Relaxed structures: Im-3m Ta(110) on Pnma CaTiO3(010)

11 cells of Ta(110) on 3 of CaTiO3(010), with [1-13] along [100]; the film is strained by +4.1% and −0.3% in the plane and −1.8% along its normal. The learned potential PET-MAD placed the film on the substrate, for up to three pairs of terminations. DFT then relaxed up to 6 Å on each side of the interface, with the rest of the substrate held and the rest of the film rigid, and the same atoms of each slab alone.

The interface (Ca30O90Ta55Ti30), relaxed in r2SCAN+rVV10:
205
Lattice="0 5.4441 0 -16.0876 0 0 0 0 43.2" pbc="T T F"
O -13.061 2.587 7.324
O -7.698 2.587 7.324
O -2.336 2.587 7.324
O -11.067 5.307 7.323
O -5.704 5.307 7.323
O -0.342 5.307 7.323
Ca -13.314 0.259 7.533
Ca -7.951 0.259 7.533
Ca -2.589 0.259 7.533
Ca -10.811 2.984 7.534
Ca -5.448 2.984 7.534
Ca -0.086 2.984 7.534
O -14.991 1.595 8.94
O -9.629 1.595 8.94
O -4.266 1.595 8.94
O -14.5 4.319 8.94
O -9.137 4.319 8.94
O -3.775 4.319 8.94
Ti -16.085 0.055 9.175
Ti -10.722 0.055 9.175
Ti -5.36 0.055 9.175
Ti -13.406 2.776 9.174
Ti -8.043 2.776 9.174
Ti -2.681 2.776 9.174
O -12.312 1.091 9.488
O -6.95 1.091 9.488
O -1.587 1.091 9.488
O -11.817 3.814 9.487
O -6.455 3.814 9.487
O -1.092 3.814 9.487
O -15.691 0.098 11.135
O -10.329 0.098 11.135
O -4.966 0.098 11.135
O -13.802 2.821 11.135
O -8.439 2.821 11.135
O -3.077 2.821 11.135
Ca -10.751 2.506 11.16
Ca -5.388 2.506 11.16
Ca -0.026 2.506 11.16
Ca -13.379 5.226 11.161
Ca -8.017 5.226 11.161
Ca -2.654 5.226 11.161
O -12.284 1.143 12.718
O -6.922 1.143 12.718
O -1.559 1.143 12.718
O -11.847 3.865 12.718
O -6.485 3.865 12.718
O -1.122 3.865 12.718
Ti -10.725 0 13.022
Ti -5.362 0 13.022
Ti 0 0 13.022
Ti -13.406 2.722 13.022
Ti -8.044 2.722 13.022
Ti -2.681 2.722 13.022
O -14.966 1.579 13.326
O -9.603 1.579 13.326
O -4.24 1.579 13.326
O -14.528 4.302 13.326
O -9.166 4.302 13.326
O -3.803 4.302 13.326
Ca -13.45 0.225 14.927
Ca -8.088 0.225 14.927
Ca -2.725 0.225 14.927
O -12.998 2.623 14.927
O -7.636 2.623 14.927
O -2.273 2.623 14.927
Ca -16.044 2.947 14.927
Ca -10.681 2.947 14.927
Ca -5.319 2.947 14.927
O -11.133 5.345 14.927
O -5.771 5.345 14.927
O -0.408 5.345 14.927
O -14.966 1.579 16.528
O -9.603 1.579 16.528
O -4.24 1.579 16.528
O -14.528 4.302 16.528
O -9.166 4.302 16.528
O -3.803 4.302 16.528
Ti -10.725 0 16.832
Ti -5.362 0 16.832
Ti 0 0 16.832
Ti -13.406 2.722 16.832
Ti -8.044 2.722 16.832
Ti -2.681 2.722 16.832
O -12.284 1.143 17.136
O -6.922 1.143 17.136
O -1.559 1.143 17.136
O -11.847 3.865 17.136
O -6.485 3.865 17.136
O -1.122 3.865 17.136
O -15.679 0.099 18.737
O -10.317 0.099 18.737
O -4.954 0.099 18.737
Ca -10.769 2.497 18.737
Ca -5.406 2.497 18.737
Ca -0.044 2.497 18.737
O -13.814 2.821 18.737
O -8.452 2.821 18.737
O -3.089 2.821 18.737
Ca -13.362 5.219 18.737
Ca -8 5.219 18.737
Ca -2.637 5.219 18.737
O -6.931 1.146 20.347
O -1.551 1.114 20.341
O -6.477 3.841 20.349
O -11.845 3.883 20.346
O -12.307 1.124 20.362
O -1.119 3.841 20.382
Ti -16.085 0.028 20.604
Ti -10.686 0.016 20.606
Ti -8.072 2.719 20.63
Ti -2.709 2.709 20.638
Ti -5.395 5.424 20.624
Ti -13.356 2.744 20.674
O -14.965 1.553 20.94
O -9.649 1.626 20.885
O -3.809 4.248 20.922
O -9.149 4.345 20.917
O -4.221 1.546 20.982
O -14.54 4.299 21.001
Ca -13.334 0.262 22.394
Ca -16.063 2.999 22.366
Ca -8.094 0.238 22.52
Ca -2.784 0.153 22.467
O -7.79 2.63 22.542
Ca -5.463 2.895 22.458
Ca -10.641 2.97 22.537
O -5.831 5.36 22.496
O -2.182 2.454 22.631
O -12.891 2.66 22.555
O -11.001 5.417 22.556
O -0.503 5.265 22.658
O -14.784 1.63 23.772
O -3.896 4.06 23.802
Ti -15.942 0.401 24.336
O -9.793 1.745 24.413
Ti -2.89 2.7 24.422
Ti -5.469 5.326 24.423
Ti -10.623 0.011 24.457
O -4.115 1.24 24.489
Ti -8.043 2.701 24.542
O -9.07 4.378 24.455
O -7.115 0.969 24.641
Ti -13.525 2.988 24.553
O -11.939 4.04 24.645
O -14.799 4.337 24.586
O -6.31 3.629 24.67
O -1.285 1.345 25.101
O -11.982 1.02 25.581
O -1.728 3.822 25.597
Ta -10.195 1.758 26.606
Ta -7.28 1.112 26.713
Ta -0.28 2.641 26.739
Ta -6.048 3.65 26.714
Ta -8.987 4.283 26.711
Ta -11.902 4.516 26.732
Ta -1.517 0.174 26.841
Ta -4.435 0.849 26.795
Ta -14.797 4.869 26.808
Ta -13.278 1.879 26.948
Ta -3.243 3.398 27.089
Ta -9.65 0.196 29.055
Ta -12.589 0.596 29.147
Ta -15.524 1.131 29.063
Ta -2.356 1.679 29.121
Ta -5.304 2.171 29.115
Ta -8.21 2.68 29.051
Ta -11.106 3.113 29.064
Ta -14.055 3.584 29.117
Ta -0.873 4.104 29.128
Ta -6.777 5.138 29.116
Ta -3.856 4.713 29.202
Ta -1.627 0.17 31.372
Ta -4.551 0.665 31.372
Ta -7.477 1.16 31.372
Ta -10.402 1.655 31.372
Ta -13.327 2.15 31.372
Ta -0.164 2.645 31.372
Ta -3.089 3.14 31.372
Ta -6.014 3.634 31.372
Ta -8.939 4.129 31.372
Ta -11.864 4.624 31.372
Ta -14.789 5.119 31.372
Ta -9.666 0.171 33.7
Ta -12.591 0.666 33.7
Ta -15.516 1.161 33.7
Ta -2.353 1.656 33.7
Ta -5.278 2.151 33.7
Ta -8.203 2.646 33.7
Ta -11.128 3.141 33.7
Ta -14.053 3.636 33.7
Ta -0.891 4.131 33.7
Ta -3.816 4.626 33.7
Ta -6.741 5.121 33.7
Ta -1.615 0.172 35.865
Ta -4.54 0.667 35.865
Ta -7.465 1.162 35.865
Ta -10.39 1.657 35.865
Ta -13.315 2.152 35.865
Ta -0.152 2.646 35.865
Ta -3.077 3.141 35.865
Ta -6.002 3.636 35.865
Ta -8.927 4.131 35.865
Ta -11.852 4.626 35.865
Ta -14.777 5.121 35.865

The strained slab of Im-3m Ta(110) alone (Ta55), relaxed in r2SCAN+rVV10:
55
Lattice="0 5.4441 0 -16.0876 0 0 0 0 22.4" pbc="T T F"
Ta -1.595 0.153 6.727
Ta -4.521 0.648 6.727
Ta -7.445 1.141 6.727
Ta -10.369 1.637 6.727
Ta -13.296 2.132 6.728
Ta -0.133 2.627 6.727
Ta -3.057 3.121 6.728
Ta -5.984 3.617 6.728
Ta -8.909 4.112 6.727
Ta -11.833 4.608 6.728
Ta -14.759 5.101 6.728
Ta -9.639 0.153 8.917
Ta -12.565 0.648 8.916
Ta -15.489 1.143 8.916
Ta -2.327 1.637 8.917
Ta -5.252 2.132 8.916
Ta -8.177 2.627 8.916
Ta -11.102 3.122 8.916
Ta -14.027 3.617 8.916
Ta -0.865 4.112 8.916
Ta -3.789 4.607 8.916
Ta -6.714 5.102 8.917
Ta -1.597 0.152 11.201
Ta -4.522 0.647 11.201
Ta -7.447 1.142 11.201
Ta -10.372 1.637 11.201
Ta -13.297 2.132 11.201
Ta -0.134 2.627 11.201
Ta -3.059 3.122 11.201
Ta -5.984 3.617 11.201
Ta -8.909 4.112 11.201
Ta -11.834 4.607 11.201
Ta -14.759 5.101 11.201
Ta -9.636 0.154 13.528
Ta -12.561 0.648 13.528
Ta -15.486 1.143 13.528
Ta -2.323 1.638 13.528
Ta -5.248 2.133 13.528
Ta -8.173 2.628 13.528
Ta -11.098 3.123 13.528
Ta -14.023 3.618 13.528
Ta -0.861 4.113 13.528
Ta -3.786 4.608 13.528
Ta -6.711 5.103 13.528
Ta -1.585 0.154 15.693
Ta -4.51 0.649 15.693
Ta -7.435 1.144 15.693
Ta -10.36 1.639 15.693
Ta -13.285 2.134 15.693
Ta -0.122 2.629 15.693
Ta -3.047 3.124 15.693
Ta -5.973 3.619 15.693
Ta -8.898 4.114 15.693
Ta -11.823 4.608 15.693
Ta -14.748 5.103 15.693

The interface (Ca30O90Ta55Ti30), relaxed in r2SCAN+rVV10:
205
Lattice="0 5.4441 0 -16.0876 0 0 0 0 43.2" pbc="T T F"
O -12.238 1.16 7.155
O -6.876 1.16 7.155
O -1.513 1.16 7.155
O -11.89 3.883 7.152
O -6.528 3.883 7.152
O -1.165 3.883 7.152
Ti -10.825 0.09 7.511
Ti -5.463 0.09 7.511
Ti -0.1 0.09 7.511
Ti -13.305 2.813 7.511
Ti -7.942 2.813 7.511
Ti -2.58 2.813 7.511
O -14.882 1.425 7.677
O -9.52 1.425 7.677
O -4.157 1.425 7.677
O -14.608 4.148 7.679
O -9.246 4.148 7.679
O -3.884 4.148 7.679
Ca -13.496 0.178 9.18
Ca -8.133 0.178 9.18
Ca -2.771 0.178 9.18
Ca -15.996 2.899 9.181
Ca -10.633 2.899 9.181
Ca -5.271 2.899 9.181
O -12.972 2.633 9.317
O -7.61 2.633 9.317
O -2.247 2.633 9.317
O -11.156 5.353 9.316
O -5.794 5.353 9.316
O -0.431 5.353 9.316
O -14.957 1.59 10.893
O -9.594 1.59 10.893
O -4.232 1.59 10.893
O -14.535 4.312 10.894
O -9.172 4.312 10.894
O -3.81 4.312 10.894
Ti -13.419 2.653 11.232
Ti -8.056 2.653 11.232
Ti -2.694 2.653 11.232
Ti -16.074 5.375 11.233
Ti -10.712 5.375 11.233
Ti -5.349 5.375 11.233
O -12.274 1.172 11.536
O -6.912 1.172 11.536
O -1.549 1.172 11.536
O -11.855 3.894 11.536
O -6.492 3.894 11.536
O -1.13 3.894 11.536
O -15.679 0.099 13.102
O -10.317 0.099 13.102
O -4.954 0.099 13.102
Ca -10.769 2.497 13.102
Ca -5.406 2.497 13.102
Ca -0.044 2.497 13.102
O -13.814 2.821 13.102
O -8.452 2.821 13.102
O -3.089 2.821 13.102
Ca -13.362 5.219 13.102
Ca -8 5.219 13.102
Ca -2.637 5.219 13.102
O -12.284 1.143 14.703
O -6.922 1.143 14.703
O -1.559 1.143 14.703
O -11.847 3.865 14.703
O -6.485 3.865 14.703
O -1.122 3.865 14.703
Ti -10.725 0 15.008
Ti -5.362 0 15.008
Ti 0 0 15.008
Ti -13.406 2.722 15.008
Ti -8.044 2.722 15.008
Ti -2.681 2.722 15.008
O -14.966 1.579 15.312
O -9.603 1.579 15.312
O -4.24 1.579 15.312
O -14.528 4.302 15.312
O -9.166 4.302 15.312
O -3.803 4.302 15.312
Ca -13.45 0.225 16.913
Ca -8.088 0.225 16.913
Ca -2.725 0.225 16.913
O -12.998 2.623 16.913
O -7.636 2.623 16.913
O -2.273 2.623 16.913
Ca -16.044 2.947 16.913
Ca -10.681 2.947 16.913
Ca -5.319 2.947 16.913
O -11.133 5.345 16.913
O -5.771 5.345 16.913
O -0.408 5.345 16.913
O -14.966 1.579 18.513
O -9.603 1.579 18.513
O -4.24 1.579 18.513
O -14.528 4.302 18.513
O -9.166 4.302 18.513
O -3.803 4.302 18.513
Ti -10.725 0 18.817
Ti -5.362 0 18.817
Ti 0 0 18.817
Ti -13.406 2.722 18.817
Ti -8.044 2.722 18.817
Ti -2.681 2.722 18.817
O -12.284 1.143 19.122
O -6.922 1.143 19.122
O -1.559 1.143 19.122
O -11.847 3.865 19.122
O -6.485 3.865 19.122
O -1.122 3.865 19.122
O -10.343 0.105 20.71
Ca -10.76 2.503 20.663
Ca -5.41 2.524 20.678
Ca -0.079 2.498 20.689
O -8.417 2.78 20.713
Ca -13.36 5.214 20.671
Ca -8.018 5.24 20.66
Ca -2.603 5.24 20.693
O -15.68 0.081 20.77
O -4.945 0.092 20.766
O -13.827 2.779 20.767
O -3.09 2.842 20.766
O -12.216 1.139 22.351
O -6.854 1.243 22.359
O -1.477 1.218 22.421
O -11.93 3.877 22.393
O -1.192 3.927 22.384
O -6.553 3.966 22.426
Ti -5.345 0.034 22.61
Ti -13.417 2.646 22.603
Ti -8.05 2.726 22.572
Ti -2.714 2.749 22.644
Ti -10.717 5.394 22.57
O -9.269 4.185 22.693
Ti -16.059 5.416 22.655
O -9.487 1.437 22.907
O -4.167 1.525 22.945
O -14.84 1.423 23.023
O -14.594 4.136 23.019
O -3.93 4.238 23.057
Ca -8.127 0.041 24.15
Ca -10.62 2.828 24.18
Ca -13.268 0.039 24.295
Ca -2.683 0.222 24.3
Ca -5.478 2.826 24.308
Ca -0.022 2.838 24.263
O -5.933 0.375 24.703
O -12.775 2.32 24.716
O -2.285 2.649 24.686
O -7.875 3.076 24.684
O -10.911 5.096 24.681
O -0.426 5.308 24.678
Ta -6.213 0.5 26.647
Ta -12.523 2.198 26.661
Ta -2.185 2.817 26.661
Ta -7.889 3.592 26.669
Ta -10.894 4.596 26.69
Ta -0.507 5.261 26.658
Ta -9.38 1.359 27.167
Ta -3.382 0.244 27.299
Ta -15.376 2.4 27.278
Ta -5.055 3.216 27.318
Ta -13.734 4.913 27.303
Ta -11.557 0.458 29.178
Ta -1.341 1.34 29.202
Ta -7.222 2.243 29.172
Ta -10.113 2.882 29.25
Ta -14.511 0.909 29.349
Ta -13.013 3.362 29.324
Ta -15.973 3.875 29.34
Ta -5.768 4.778 29.328
Ta -8.667 5.264 29.252
Ta -4.264 1.773 29.35
Ta -2.797 4.24 29.351
Ta -3.539 0.355 31.549
Ta -6.464 0.85 31.549
Ta -9.389 1.345 31.549
Ta -12.314 1.839 31.549
Ta -15.239 2.334 31.549
Ta -2.076 2.829 31.549
Ta -5.001 3.324 31.549
Ta -7.926 3.819 31.549
Ta -10.851 4.314 31.549
Ta -13.776 4.809 31.549
Ta -0.614 5.304 31.549
Ta -11.578 0.356 33.877
Ta -14.503 0.851 33.877
Ta -1.34 1.346 33.877
Ta -4.265 1.841 33.877
Ta -7.19 2.336 33.877
Ta -10.115 2.831 33.877
Ta -13.04 3.326 33.877
Ta -15.965 3.82 33.877
Ta -2.803 4.315 33.877
Ta -5.728 4.81 33.877
Ta -8.653 5.305 33.877
Ta -3.527 0.357 36.042
Ta -6.452 0.851 36.042
Ta -9.377 1.346 36.042
Ta -12.302 1.841 36.042
Ta -15.227 2.336 36.042
Ta -2.064 2.831 36.042
Ta -4.989 3.326 36.042
Ta -7.915 3.821 36.042
Ta -10.839 4.316 36.042
Ta -13.765 4.811 36.042
Ta -0.602 5.306 36.042
